Relaxed structures from a DFT study of a free-standing (001) film of 6 cation layers cut from polar orthorhombic (Pca21) HfO2; polar axis c, 1×2 cell, with 2 × (OH⁻ added on the positive face and H⁺ added on the negative face), doped with 1 Be for Hf and 1 O vacancy per 52 Å² cell

They can include metastable forms, forms that only their symmetry keeps from distorting, and reference structures, such as a clean host or a free molecule. Many lattices were held, and may come from another functional. Learned potentials proposed many of the starting structures, and made any amorphous part.

A film (1 Be, 4 H, 23 Hf and 49 O atoms), relaxed in r2SCAN+rVV10:
77
Lattice="5.0147 0 0 0 10.4495 0 0 0 30.7" pbc="T T F"
H 1.398 1.928 6.994
O 2.019 1.295 7.387
O 2.567 4.152 7.438
H 3.329 4.771 7.391
O 4.526 5.985 8.065
O 0.467 8.606 8.141
O 0.162 3.219 8.286
O 4.239 0.61 8.682
Hf 3.393 2.457 8.685
Hf 1.061 4.908 8.737
Hf 1.053 10.412 8.772
Hf 3.915 7.69 8.881
O 2.238 6.509 9.726
O 2.643 9.159 9.741
O 2.044 1.344 9.985
O 2.559 3.876 9.973
O 0.289 4.638 10.667
O 4.575 7.202 10.662
O 0.35 9.806 10.714
O 4.378 2.114 10.793
Hf 3.579 0.263 11.095
Hf 1.381 8.057 11.136
Hf 3.499 5.367 11.193
Hf 1.187 2.799 11.277
O 2.183 1.347 12.448
O 2.214 6.601 12.375
O 2.704 9.2 12.351
O 2.606 3.994 12.463
O 4.528 0.651 13.084
O 4.508 5.872 13.079
O 0.377 8.461 13.064
O 0.318 3.276 13.175
Hf 3.566 2.415 13.689
Hf 1.244 5.079 13.724
Hf 3.633 7.68 13.675
Hf 1.262 10.261 13.657
O 2.199 1.234 14.942
O 2.64 3.865 14.943
O 2.226 6.494 14.935
O 2.659 9.088 14.926
O 0.312 9.781 15.537
O 4.505 1.958 15.59
O 0.313 4.579 15.588
O 4.57 7.18 15.56
Hf 3.605 0.154 16.199
Hf 1.24 2.78 16.165
Hf 3.588 5.421 16.189
Hf 1.282 8.044 16.219
O 2.204 1.354 17.42
O 2.611 3.975 17.408
O 2.23 6.598 17.473
O 2.67 9.22 17.472
O 4.602 0.71 18.102
O 0.303 3.278 18.08
O 4.57 5.881 18.073
O 0.322 8.546 18.077
Hf 3.515 2.422 18.566
Hf 1.272 5.029 18.698
Hf 3.627 7.682 18.723
Hf 1.336 10.307 18.839
O 2.83 3.932 19.858
O 2.294 1.45 19.989
O 2.246 6.394 19.999
O 2.616 8.944 19.967
O 4.683 7.068 20.59
O 0.375 9.831 20.597
O 0.357 4.336 20.668
Hf 1.332 8.007 21.148
Hf 3.596 5.311 21.159
Hf 1.619 2.873 21.354
Be 0.539 0.084 21.958
O 0.596 1.53 22.301
O 2.826 4 22.445
O 2.538 6.818 22.463
O 0.973 9.253 22.851
H 2.377 6.591 23.381
H 1.397 9.323 23.706

A film (1 Be, 4 H, 23 Hf and 49 O atoms), relaxed in r2SCAN+rVV10:
77
Lattice="5.0147 0 0 0 10.4495 0 0 0 30.6" pbc="T T F"
H 1.399 1.922 6.979
O 2.021 1.288 7.365
O 2.572 4.142 7.414
H 3.334 4.76 7.366
O 4.532 5.976 8.044
O 0.477 8.594 8.123
O 0.167 3.209 8.262
O 4.245 0.599 8.651
Hf 3.399 2.446 8.661
Hf 1.066 4.898 8.713
Hf 1.058 10.403 8.749
Hf 3.921 7.682 8.859
O 2.243 6.5 9.702
O 2.65 9.15 9.723
O 2.564 3.865 9.948
O 2.052 1.333 9.963
O 0.295 4.628 10.642
O 4.58 7.193 10.64
O 0.354 9.798 10.692
O 4.384 2.101 10.768
Hf 3.583 0.253 11.076
Hf 1.385 8.049 11.114
Hf 3.504 5.358 11.167
Hf 1.193 2.788 11.253
O 2.218 6.592 12.349
O 2.708 9.192 12.333
O 2.188 1.338 12.427
O 2.611 3.984 12.438
O 4.511 5.864 13.05
O 0.381 8.456 13.043
O 4.534 0.641 13.067
O 0.322 3.265 13.148
Hf 1.268 10.253 13.64
Hf 3.57 2.407 13.667
Hf 1.246 5.07 13.696
Hf 3.636 7.671 13.65
O 2.205 1.227 14.922
O 2.643 3.857 14.917
O 2.23 6.486 14.904
O 2.666 9.078 14.915
O 4.58 7.174 15.523
O 0.325 9.778 15.526
O 4.511 1.946 15.571
O 0.311 4.566 15.551
Hf 1.242 2.782 16.139
Hf 3.617 0.146 16.175
Hf 3.589 5.417 16.162
Hf 1.285 8.026 16.204
O 2.206 1.342 17.399
O 2.606 3.969 17.387
O 2.246 6.599 17.434
O 2.684 9.216 17.467
O 4.597 5.891 18.006
O 4.604 0.699 18.101
O 0.298 3.262 18.051
O 0.327 8.557 18.067
Hf 3.51 2.44 18.561
Hf 1.263 5.007 18.707
Hf 3.642 7.64 18.713
Hf 1.368 10.317 18.758
O 2.842 3.912 19.846
O 2.319 6.368 19.9
O 2.284 1.398 19.964
O 2.599 8.979 20.004
H 4.248 9.812 20.445
O 4.742 7.065 20.538
O 0.198 9.921 20.589
O 0.394 4.371 20.653
Hf 3.571 5.347 21.242
Hf 1.464 7.819 21.225
Hf 1.626 2.876 21.338
Be 0.599 0.111 22.016
O 0.61 1.542 22.315
O 2.892 3.877 22.414
O 2.572 6.73 22.375
O 1.13 9.283 22.752
H 1.533 9.284 23.621

A film (1 Be, 4 H, 23 Hf and 49 O atoms), relaxed in r2SCAN+rVV10:
77
Lattice="5.0147 0 0 0 10.4495 0 0 0 30.6" pbc="T T F"
H 1.511 1.882 6.998
O 2.137 1.245 7.376
O 2.692 4.096 7.422
H 3.454 4.715 7.374
O 4.65 5.932 8.048
O 0.598 8.547 8.133
O 0.286 3.166 8.267
O 4.363 0.552 8.648
Hf 3.521 2.399 8.669
Hf 1.185 4.854 8.718
Hf 1.175 10.358 8.758
Hf 4.039 7.637 8.865
O 2.361 6.453 9.715
O 2.767 9.104 9.731
O 2.171 1.285 9.976
O 2.683 3.821 9.955
O 0.411 4.584 10.646
O 4.698 7.146 10.645
O 0.469 9.751 10.7
O 4.505 2.052 10.769
Hf 3.697 0.206 11.088
Hf 1.502 8.002 11.119
Hf 3.623 5.314 11.178
Hf 1.314 2.746 11.258
O 2.817 9.144 12.341
O 2.729 3.942 12.443
O 2.337 6.551 12.368
O 2.297 1.297 12.454
O 0.487 8.404 13.045
O 4.636 0.59 13.062
O 0.429 3.235 13.132
O 4.628 5.827 13.069
Hf 1.366 10.203 13.641
Hf 3.705 2.365 13.679
Hf 1.365 5.026 13.703
Hf 3.748 7.623 13.672
O 2.764 3.812 14.915
O 2.339 6.434 14.942
O 2.745 9.023 14.901
O 2.294 1.18 14.976
O 4.653 1.9 15.53
O 0.429 4.534 15.543
O 0.388 9.696 15.49
O 4.665 7.13 15.598
Hf 3.698 0.112 16.148
Hf 1.407 2.742 16.177
Hf 3.707 5.336 16.193
Hf 1.384 7.995 16.195
O 2.708 3.976 17.37
O 2.721 9.192 17.44
O 2.3 6.577 17.484
O 2.38 1.363 17.625
O 4.732 0.55 17.87
O 0.352 3.348 17.887
O 4.603 5.849 18.207
O 0.397 8.491 18.166
Hf 1.39 4.991 18.635
Hf 3.943 2.258 18.714
Hf 3.645 7.682 18.725
Hf 1.358 10.285 18.828
O 2.863 3.805 19.746
O 0.696 1.641 19.866
O 2.636 8.977 19.944
O 2.234 6.358 20.071
O 3.301 1.41 20.612
O 0.492 4.255 20.564
O 4.581 7.06 20.701
O 0.332 9.804 20.699
Hf 3.778 5.175 20.937
Be 4.797 0.831 21
Hf 1.255 8.05 21.062
Hf 1.843 2.745 21.242
O 2.913 4.087 22.326
O 0.479 1.596 22.364
O 1.729 7.789 22.925
H 4.995 1.804 23.155
H 2.347 8.054 23.602

A film (1 Be, 4 H, 23 Hf and 49 O atoms), relaxed in r2SCAN+rVV10:
77
Lattice="5.0147 0 0 0 10.4495 0 0 0 30.4" pbc="T T F"
H 1.546 2.057 6.99
O 2.16 1.428 7.396
H 3.462 4.914 7.429
O 2.699 4.295 7.471
O 4.66 6.11 8.109
O 0.583 8.745 8.136
O 0.293 3.356 8.311
O 4.373 0.75 8.72
Hf 3.524 2.596 8.705
Hf 1.188 0.091 8.776
Hf 1.196 5.037 8.777
Hf 4.054 7.82 8.915
O 2.772 9.29 9.738
O 2.372 6.641 9.751
O 2.17 1.481 9.993
O 2.691 4.002 10.005
O 0.436 4.766 10.724
O 4.708 7.329 10.703
O 0.484 9.921 10.709
O 4.518 2.259 10.813
Hf 3.727 0.401 11.088
Hf 3.636 5.486 11.224
Hf 1.52 8.196 11.157
Hf 1.326 2.912 11.321
O 2.858 9.334 12.339
O 2.354 1.453 12.435
O 2.345 6.721 12.388
O 2.742 4.105 12.49
O 4.701 0.792 13.085
O 4.636 6 13.134
O 0.528 8.606 13.095
O 0.458 3.414 13.278
Hf 3.693 2.477 13.744
Hf 1.39 5.217 13.715
Hf 3.776 7.856 13.662
Hf 1.445 10.42 13.716
O 2.172 1.532 14.864
O 2.367 6.629 14.919
O 2.737 9.16 14.883
O 2.829 4.068 14.956
O 4.701 7.34 15.598
O 0.45 9.937 15.636
O 4.587 2.044 15.707
O 0.487 4.764 15.748
Hf 1.392 2.904 16.088
Hf 1.467 8.206 16.079
Hf 3.695 5.586 16.163
Be 4.678 0.599 16.3
O 2.737 4.063 17.421
O 2.233 6.633 17.424
O 2.016 1.518 17.529
O 4.552 0.663 17.89
O 2.176 9.04 17.908
O 0.265 3.415 18.158
O 4.582 6.222 18.169
Hf 3.567 2.414 18.467
Hf 1.258 5.123 18.484
Hf 1.225 0.112 18.857
Hf 3.336 7.638 19.018
O 4.837 9.03 19.666
O 2.462 3.828 19.891
O 2.642 1.252 19.959
O 1.967 6.386 19.991
O 0.186 1.131 20.532
O 2.341 9.047 20.508
O 4.305 6.795 20.854
O 4.946 3.971 21.122
Hf 1.461 2.638 21.24
Hf 3.794 10.314 21.197
Hf 3.276 5.078 21.316
Hf 0.865 7.875 21.33
O 4.908 9.211 22.402
O 2.538 1.026 22.451
O 2.389 3.812 22.543
O 2.024 6.614 22.557
H 2.672 1.202 23.386
H 1.765 6.255 23.41

A film (1 Be, 4 H, 23 Hf and 49 O atoms), relaxed in r2SCAN+rVV10:
77
Lattice="5.0147 0 0 0 10.4495 0 0 0 30.8" pbc="T T F"
H 1.057 1.879 6.983
O 1.653 1.36 7.541
O 2.1 4.385 7.603
H 2.859 4.998 7.556
O 4.784 8.965 8.061
O 4.663 3.454 8.297
O 4.159 6.218 8.581
Hf 2.916 2.642 8.704
Hf 0.685 10.435 8.941
Hf 0.625 5.025 9.019
O 4.02 1.052 9.25
Hf 3.699 7.994 9.419
O 2.267 9.381 9.696
O 1.87 6.665 10.039
O 2.249 3.932 10.143
O 1.713 1.494 10.228
O 4.818 9.481 10.671
O 4.936 4.507 10.89
Hf 3.213 0.376 11.175
O 4.24 7.108 11.212
Hf 3.113 5.428 11.279
Hf 1.082 2.913 11.721
O 4.399 1.874 11.843
Hf 1.008 7.969 11.784
O 2.361 9.373 12.352
O 2.715 3.993 12.726
O 1.826 6.329 12.664
O 2.121 1.395 12.8
O 0.325 3.609 13.568
O 0.286 8.443 13.57
Hf 3.773 2.32 13.94
O 4.658 0.514 14.056
Hf 1.494 10.207 14.09
Hf 1.648 5.029 14.287
Be 4.398 8.122 14.812
O 3.107 8.996 15.209
O 2.425 1.224 15.286
O 2.963 3.795 15.26
O 2.703 6.387 15.331
O 0.061 7.032 15.75
O 4.808 2.05 16.018
O 0.741 9.628 15.994
O 0.725 4.546 16.115
Hf 4.012 0.192 16.4
Hf 1.785 7.89 16.524
Hf 1.597 2.697 16.621
Hf 3.973 5.374 16.626
O 2.643 1.273 17.768
O 3.036 3.904 17.807
O 2.664 6.547 17.861
O 3.13 9.149 17.858
O 0.021 0.656 18.259
O 0.743 8.328 18.271
O 0.721 3.2 18.532
O 4.931 5.881 18.5
Hf 3.996 2.297 19.01
Hf 1.646 10.141 18.957
Hf 1.636 5.014 19.065
Hf 4.07 7.687 19.228
O 2.63 1.135 20.276
O 3.016 3.737 20.26
O 0.241 9.403 20.323
O 2.561 6.319 20.353
O 2.775 9.011 20.628
O 0.019 1.676 21.034
O 0.561 4.344 21.056
O 4.886 6.948 21.076
Hf 1.795 2.703 21.528
Hf 4.066 0.013 21.582
Hf 3.755 5.196 21.572
Hf 1.278 8.117 21.74
O 2.593 1.052 22.804
O 2.825 3.914 22.78
O 0.184 9.351 22.845
O 2.556 6.859 22.872
H 2.674 1.201 23.75
H 2.492 6.695 23.817

A film (1 Be, 4 H, 23 Hf and 49 O atoms), relaxed in r2SCAN+rVV10:
77
Lattice="5.0147 0 0 0 10.4495 0 0 0 31" pbc="T T F"
H 1.757 1.45 6.995
O 2.043 1.236 7.888
H 3.193 4.983 7.911
O 2.431 4.372 7.982
O 4.936 9.028 8.287
O 4.983 3.418 8.684
O 4.649 6.222 8.661
Hf 3.231 2.626 9.06
Hf 0.927 10.396 9.24
Hf 0.969 4.992 9.395
Hf 3.986 7.86 9.619
O 4.332 1.056 9.717
O 2.439 9.21 10.105
O 2.348 6.526 10.331
O 1.963 1.374 10.516
O 2.604 3.836 10.542
O 0.036 9.391 10.893
O 0.219 4.321 11.249
O 4.779 6.93 11.243
Hf 3.459 0.248 11.535
Hf 3.537 5.358 11.753
Hf 1.377 8.088 11.874
Hf 1.29 2.688 12.032
O 4.742 1.478 12.476
O 3.012 9.033 12.68
O 2.403 1.277 13.036
O 2.261 6.522 12.973
O 2.718 3.929 13.054
O 0.494 8.522 13.618
O 4.603 5.849 13.67
O 0.487 3.305 13.932
Hf 3.694 2.404 14.222
Hf 3.781 7.716 14.171
Hf 1.35 5.11 14.341
Be 1.697 10.272 15.196
O 2.386 1.194 15.527
O 2.817 3.856 15.536
O 2.393 6.506 15.509
O 2.83 9.162 15.482
O 4.725 1.893 16.041
O 4.733 7.188 16.067
O 0.543 9.838 16.134
O 0.504 4.632 16.294
Hf 1.42 2.793 16.739
Hf 1.426 7.993 16.723
Hf 3.821 0.187 16.805
Hf 3.725 5.451 16.783
O 2.409 1.406 18.018
O 2.798 4.002 18.036
O 2.371 6.639 18.038
O 2.832 9.238 18.155
O 0.42 8.483 18.459
O 4.779 0.769 18.565
O 0.436 3.291 18.642
O 4.655 5.979 18.705
Hf 1.365 5.093 19.221
Hf 3.736 2.443 19.271
Hf 1.387 10.249 19.251
Hf 3.772 7.739 19.431
O 2.349 1.235 20.535
O 2.691 3.829 20.485
O 2.274 6.401 20.534
O 4.975 9.49 20.573
O 2.483 9.101 20.892
O 0.238 4.407 21.243
O 4.748 1.767 21.287
O 4.591 7.032 21.298
Hf 3.776 0.101 21.83
Hf 1.496 2.799 21.774
Hf 3.452 5.295 21.779
Hf 0.971 8.209 21.983
O 2.521 4.025 23.007
O 2.307 1.146 23.054
O 2.258 6.923 23.081
O 4.896 9.432 23.098
H 2.369 1.271 24.005
H 2.146 6.669 24.001

A film (1 Be, 4 H, 23 Hf and 49 O atoms), relaxed in r2SCAN+rVV10:
77
Lattice="5.0147 0 0 0 10.4495 0 0 0 30.6" pbc="T T F"
H 2.114 1.768 6.998
H 3.826 4.88 7.489
O 2.65 1.288 7.641
O 3.072 4.253 7.57
O 0.108 6.1 8.095
O 0.815 8.957 8.303
O 0.672 3.317 8.462
Hf 3.878 2.652 8.837
Hf 1.586 5.033 8.911
Hf 4.451 7.723 8.995
Hf 1.614 0.109 9.124
O 4.875 0.946 9.375
O 2.651 6.781 9.529
O 3.208 9.322 9.877
O 2.63 1.582 10.235
O 3.205 4.064 10.152
O 0.913 4.724 10.834
O 0.131 7.267 10.763
Hf 2.023 8.061 11.096
O 0.954 9.86 11.147
Hf 4.179 0.43 11.428
Hf 1.865 2.97 11.56
O 4.982 2.321 11.681
Hf 4.167 5.312 11.66
O 2.854 6.717 12.309
O 3.153 9.195 12.539
O 2.648 1.39 12.664
O 3.151 3.974 12.771
O 0.082 5.908 13.344
O 4.955 0.571 13.436
Hf 1.756 10.244 13.736
Hf 4.081 2.429 14.008
Hf 3.889 7.535 13.977
O 0.671 8.486 14.068
O 0.794 3.572 14.194
Be 1.215 5.177 14.166
O 2.271 6.201 14.941
O 2.46 1.13 15.101
O 2.897 9.035 15.197
O 3.131 3.685 15.37
O 4.81 1.655 15.871
O 4.594 6.923 15.852
Hf 1.365 7.888 16.147
Hf 1.479 2.77 16.19
Hf 3.619 0.136 16.603
Hf 3.536 5.294 16.562
O 0.336 4.364 16.809
O 0.318 9.496 16.799
O 2.083 1.282 17.613
O 2.003 6.507 17.564
O 2.552 3.799 17.824
O 2.557 9.009 17.828
O 4.355 0.746 18.49
O 4.265 5.978 18.493
Hf 0.977 4.921 18.768
Hf 1.053 10.156 18.787
Hf 3.224 2.319 19.191
Hf 3.137 7.491 19.209
O 4.957 3.324 19.424
O 4.861 8.629 19.466
O 1.752 1.147 20.183
O 1.592 6.376 20.17
O 2.183 3.869 20.317
O 2.122 9.083 20.521
O 4.082 1.622 21.138
O 3.874 6.885 21.113
Hf 0.47 7.951 21.359
Hf 0.71 2.872 21.478
Hf 2.971 0.133 21.682
Hf 2.749 5.194 21.772
O 4.498 4.351 21.905
O 4.502 9.435 22.256
O 1.579 6.829 22.798
O 1.705 1.206 22.873
O 1.849 3.831 22.871
H 2.044 1.913 23.451
H 1.156 6.51 23.602

A film (1 Be, 4 H, 23 Hf and 49 O atoms), relaxed in r2SCAN+rVV10:
77
Lattice="5.0147 0 0 0 10.4495 0 0 0 30.3" pbc="T T F"
H 1.512 2.754 6.995
H 3.633 5.407 7.032
O 2.316 3.2 7.282
O 2.95 5.989 7.4
O 4.909 3.816 7.888
O 0.46 6.722 8.11
O 4.806 0.732 8.254
Hf 1.404 4.949 8.489
Hf 3.754 2.38 8.557
Hf 3.769 7.402 8.761
Be 0.867 0.358 9.278
O 2.162 1.222 9.641
O 2.823 8.988 9.626
O 2.755 3.832 9.796
O 2.403 6.368 9.859
O 0.44 4.539 10.433
O 0.436 9.741 10.399
O 4.576 1.943 10.539
O 4.642 7.102 10.606
Hf 3.606 0.092 10.899
Hf 1.437 7.973 10.999
Hf 1.364 2.759 11.057
Hf 3.712 5.264 11.146
O 2.298 1.266 12.225
O 2.766 9.135 12.223
O 2.73 3.876 12.333
O 2.307 6.518 12.328
O 4.633 0.558 12.88
O 0.413 3.214 12.94
O 0.452 8.414 12.896
O 4.635 5.769 12.996
Hf 3.701 2.313 13.516
Hf 3.73 7.584 13.533
Hf 1.351 10.197 13.508
Hf 1.38 4.978 13.602
O 2.328 1.152 14.775
O 2.764 3.76 14.822
O 2.357 6.377 14.829
O 2.782 8.995 14.804
O 4.677 1.849 15.366
O 4.703 7.064 15.369
O 0.435 9.701 15.378
O 0.438 4.487 15.492
Hf 3.718 0.087 16.025
Hf 1.382 2.695 16.05
Hf 1.388 7.914 16.033
Hf 3.7 5.338 16.086
O 2.357 1.297 17.294
O 2.754 3.903 17.33
O 2.341 6.543 17.346
O 2.787 9.149 17.434
O 4.728 0.659 17.812
O 0.384 8.384 17.761
O 0.399 3.206 17.941
O 4.632 5.875 17.988
Hf 3.705 2.323 18.544
Hf 1.338 5 18.538
Hf 1.336 10.162 18.527
Hf 3.73 7.643 18.717
O 2.318 1.138 19.814
O 2.681 3.73 19.777
O 2.251 6.305 19.841
O 4.948 9.402 19.864
O 2.456 9.004 20.175
O 0.227 4.319 20.543
O 4.723 1.67 20.554
O 4.57 6.936 20.576
Hf 3.746 0.005 21.112
Hf 1.475 2.702 21.059
Hf 3.435 5.195 21.076
Hf 0.945 8.115 21.268
O 2.279 1.053 22.338
O 2.503 3.922 22.298
O 2.235 6.835 22.373
O 4.865 9.336 22.383
H 2.359 1.197 23.284
H 2.146 6.619 23.305

A film (1 Be, 4 H, 23 Hf and 49 O atoms), relaxed in r2SCAN+rVV10:
77
Lattice="5.0147 0 0 0 10.4495 0 0 0 30.7" pbc="T T F"
H 4.224 0.85 6.987
H 3.538 4.885 7.623
O 3.557 0.99 7.663
O 2.798 4.265 7.761
O 4.859 6.249 8.296
O 0.367 3.266 8.525
Hf 3.609 2.52 8.909
Hf 1.224 4.982 9.001
O 0.524 9.145 9.058
Hf 4.115 7.865 9.227
Be 1.432 10.195 9.89
O 2.401 6.542 10.013
O 2.172 1.217 10.072
O 2.818 9.219 10.194
O 2.653 3.855 10.254
O 4.561 1.921 10.736
O 0.35 4.608 10.874
O 4.683 7.228 11.009
Hf 1.301 2.734 11.41
O 0.628 9.957 11.396
Hf 3.697 0.228 11.503
Hf 3.592 5.369 11.474
Hf 1.48 8.049 11.473
O 2.306 1.375 12.662
O 2.663 3.971 12.717
O 2.269 6.563 12.66
O 2.834 9.148 12.732
O 0.337 3.241 13.293
O 4.565 5.832 13.335
O 4.56 0.679 13.43
O 0.482 8.382 13.459
Hf 1.301 10.233 13.893
Hf 3.615 2.451 13.995
Hf 1.283 5.019 13.97
Hf 3.694 7.628 13.989
O 2.22 1.221 15.191
O 2.643 3.839 15.242
O 2.272 6.431 15.2
O 2.717 9.063 15.25
O 4.548 1.95 15.845
O 0.312 4.531 15.843
O 4.611 7.107 15.819
O 0.358 9.78 15.801
Hf 3.63 0.152 16.441
Hf 1.303 7.988 16.433
Hf 1.279 2.753 16.477
Hf 3.596 5.396 16.505
O 2.257 1.355 17.716
O 2.647 3.965 17.744
O 2.24 6.603 17.744
O 2.7 9.21 17.859
O 4.632 0.719 18.242
O 0.298 8.445 18.17
O 0.297 3.28 18.353
O 4.532 5.932 18.406
Hf 1.244 10.219 18.944
Hf 3.609 2.38 18.958
Hf 1.241 5.068 18.96
Hf 3.644 7.71 19.13
O 2.227 1.202 20.232
O 2.589 3.792 20.191
O 2.163 6.373 20.25
O 4.85 9.455 20.278
O 2.361 9.069 20.595
O 4.632 1.732 20.972
O 0.138 4.383 20.958
O 4.48 6.997 20.993
Hf 3.655 0.067 21.527
Hf 1.386 2.763 21.476
Hf 3.344 5.258 21.488
Hf 0.853 8.177 21.687
O 2.414 3.986 22.712
O 2.189 1.115 22.754
O 2.14 6.889 22.787
O 4.775 9.401 22.8
H 2.262 1.25 23.703
H 2.037 6.651 23.713

A film (1 Be, 4 H, 23 Hf and 49 O atoms), relaxed in r2SCAN+rVV10:
77
Lattice="5.0147 0 0 0 10.4495 0 0 0 30.7" pbc="T T F"
H 4.148 0.833 6.976
H 3.488 4.857 7.631
O 3.491 0.969 7.663
O 2.748 4.238 7.77
O 4.81 6.221 8.304
O 0.316 3.239 8.53
Hf 3.56 2.492 8.917
Hf 1.174 4.954 9.01
O 0.474 9.118 9.065
Hf 4.068 7.836 9.236
Be 1.383 10.165 9.899
O 2.353 6.511 10.023
O 2.124 1.187 10.083
O 2.769 9.188 10.203
O 2.604 3.825 10.263
O 4.514 1.89 10.743
O 0.3 4.576 10.882
O 4.637 7.197 11.016
Hf 1.253 2.705 11.42
O 0.58 9.926 11.404
Hf 3.649 0.199 11.511
Hf 3.544 5.34 11.483
Hf 1.432 8.02 11.483
O 2.259 1.346 12.672
O 2.615 3.942 12.726
O 2.223 6.534 12.67
O 2.786 9.119 12.742
O 0.29 3.213 13.302
O 4.519 5.804 13.343
O 4.514 0.651 13.438
O 0.435 8.354 13.467
Hf 1.255 10.205 13.903
Hf 3.569 2.422 14.004
Hf 1.236 4.991 13.979
Hf 3.647 7.6 13.998
O 2.174 1.192 15.202
O 2.227 6.403 15.211
O 2.597 3.811 15.252
O 2.672 9.035 15.26
O 4.567 7.08 15.829
O 0.313 9.752 15.809
O 4.505 1.923 15.853
O 0.266 4.503 15.851
Hf 1.259 7.961 16.444
Hf 3.586 0.126 16.451
Hf 1.234 2.726 16.488
Hf 3.552 5.369 16.515
O 2.215 1.33 17.727
O 2.604 3.94 17.755
O 2.198 6.578 17.755
O 2.659 9.186 17.87
O 0.257 8.422 18.181
O 4.592 0.696 18.251
O 0.254 3.258 18.363
O 4.491 5.908 18.415
Hf 3.567 2.357 18.968
Hf 1.199 5.044 18.972
Hf 1.203 10.197 18.955
Hf 3.602 7.686 19.14
O 2.187 1.18 20.244
O 2.55 3.77 20.202
O 2.123 6.352 20.261
O 4.811 9.434 20.289
O 2.322 9.048 20.606
O 4.594 1.711 20.984
O 0.101 4.363 20.968
O 4.441 6.976 21.002
Hf 3.617 0.046 21.539
Hf 1.347 2.742 21.488
Hf 3.305 5.237 21.498
Hf 0.814 8.156 21.696
O 2.376 3.966 22.724
O 2.153 1.096 22.767
O 2.104 6.871 22.797
O 4.738 9.381 22.81
H 2.225 1.231 23.716
H 2.003 6.635 23.724

A film (1 Be, 4 H, 23 Hf and 49 O atoms), relaxed in r2SCAN+rVV10:
77
Lattice="5.0147 0 0 0 10.4495 0 0 0 30.7" pbc="T T F"
H 2.591 0.866 7.019
O 3.365 1.245 7.439
H 3.531 4.969 7.602
O 2.792 4.347 7.736
O 4.85 6.287 8.258
O 0.365 3.287 8.494
Hf 3.576 2.57 8.851
Hf 1.204 5.008 8.961
O 0.471 9.211 9.017
Hf 4.098 7.889 9.198
Be 1.392 10.221 9.878
O 2.156 1.231 10.044
O 2.388 6.562 9.988
O 2.642 3.868 10.211
O 2.784 9.234 10.154
O 4.55 1.922 10.678
O 0.336 4.627 10.842
O 4.673 7.25 10.974
Hf 1.278 2.749 11.364
Hf 3.579 5.385 11.441
O 0.61 9.968 11.376
Hf 3.674 0.249 11.464
Hf 1.468 8.061 11.451
O 2.287 1.395 12.625
O 2.257 6.577 12.632
O 2.645 3.988 12.677
O 2.821 9.164 12.699
O 0.317 3.258 13.251
O 4.551 5.852 13.3
O 4.541 0.699 13.393
O 0.47 8.396 13.432
Hf 1.266 5.033 13.933
Hf 1.282 10.252 13.856
Hf 3.597 2.469 13.958
Hf 3.679 7.646 13.96
O 2.201 1.238 15.155
O 2.623 3.855 15.206
O 2.254 6.447 15.168
O 2.7 9.081 15.216
O 4.53 1.968 15.809
O 0.292 4.547 15.805
O 4.593 7.124 15.789
O 0.339 9.798 15.765
Hf 3.612 0.171 16.406
Hf 1.26 2.771 16.442
Hf 1.286 8.007 16.399
Hf 3.578 5.413 16.472
O 2.239 1.374 17.682
O 2.628 3.983 17.71
O 2.222 6.622 17.711
O 2.683 9.229 17.825
O 0.281 8.466 18.136
O 4.615 0.739 18.208
O 0.278 3.301 18.318
O 4.515 5.951 18.373
Hf 3.591 2.4 18.923
Hf 1.223 5.087 18.928
Hf 1.227 10.239 18.909
Hf 3.627 7.73 19.095
O 2.211 1.222 20.199
O 2.573 3.813 20.158
O 2.147 6.394 20.218
O 4.835 9.475 20.243
O 2.346 9.089 20.561
O 4.617 1.753 20.938
O 0.123 4.404 20.926
O 4.464 7.018 20.959
Hf 1.37 2.784 21.443
Hf 3.64 0.088 21.493
Hf 3.328 5.279 21.455
Hf 0.838 8.197 21.652
O 2.176 1.136 22.721
O 2.399 4.007 22.68
O 2.126 6.913 22.754
O 4.761 9.422 22.765
H 2.246 1.27 23.67
H 2.026 6.678 23.681

A film (1 Be, 4 H, 23 Hf and 49 O atoms), relaxed in r2SCAN+rVV10:
77
Lattice="5.0147 0 0 0 10.4495 0 0 0 30.2" pbc="T T F"
H 1.145 2.032 7
O 1.861 1.422 7.278
O 4.657 3.283 7.301
H 4.799 4.226 7.508
O 0.375 8.492 7.943
O 4.285 0.603 8.484
Hf 3.358 2.386 8.502
Hf 1.076 10.281 8.576
O 4.731 5.591 8.808
Hf 3.964 7.458 8.811
O 2.296 3.891 9.475
Be 1.167 5.223 9.522
O 2.704 9.074 9.509
O 2.217 6.476 9.631
O 2.064 1.247 9.811
O 4.425 2.267 10.407
O 0.411 9.79 10.481
O 4.553 7.319 10.689
Hf 3.654 0.266 10.867
O 0.602 4.763 10.989
Hf 3.685 5.345 10.984
Hf 1.46 8.05 10.995
Hf 1.27 2.768 11.085
O 2.785 9.241 12.131
O 2.329 1.36 12.232
O 2.806 3.921 12.159
O 2.335 6.58 12.172
O 4.68 0.706 12.724
O 0.502 8.477 12.913
O 0.484 3.2 13.03
O 4.538 5.853 12.981
Hf 1.331 5.065 13.41
Hf 3.68 2.432 13.494
Hf 3.721 7.678 13.461
Hf 1.358 10.298 13.456
O 2.312 1.256 14.723
O 2.724 3.894 14.695
O 2.277 6.491 14.681
O 2.762 9.109 14.724
O 4.623 1.948 15.336
O 4.624 7.196 15.312
O 0.402 9.831 15.298
O 0.398 4.611 15.393
Hf 1.337 2.826 15.946
Hf 1.341 8.019 15.931
Hf 3.678 0.182 15.986
Hf 3.645 5.45 15.958
O 2.295 1.408 17.218
O 2.709 4.012 17.215
O 2.287 6.646 17.225
O 2.731 9.248 17.357
O 0.333 8.496 17.663
O 4.665 0.758 17.763
O 0.349 3.315 17.839
O 4.575 5.982 17.889
Hf 1.284 5.11 18.424
Hf 3.652 2.438 18.453
Hf 1.287 10.267 18.454
Hf 3.685 7.742 18.622
O 2.266 1.249 19.732
O 2.618 3.839 19.673
O 2.201 6.413 19.726
O 4.887 9.499 19.777
O 2.395 9.116 20.096
O 0.167 4.424 20.441
O 4.668 1.778 20.473
O 4.515 7.041 20.486
Hf 3.689 0.115 21.027
Hf 1.418 2.811 20.965
Hf 3.377 5.303 20.971
Hf 0.884 8.225 21.184
O 2.447 4.035 22.199
O 2.224 1.163 22.252
O 2.177 6.931 22.272
O 4.807 9.446 22.299
H 2.295 1.3 23.2
H 2.065 6.675 23.191
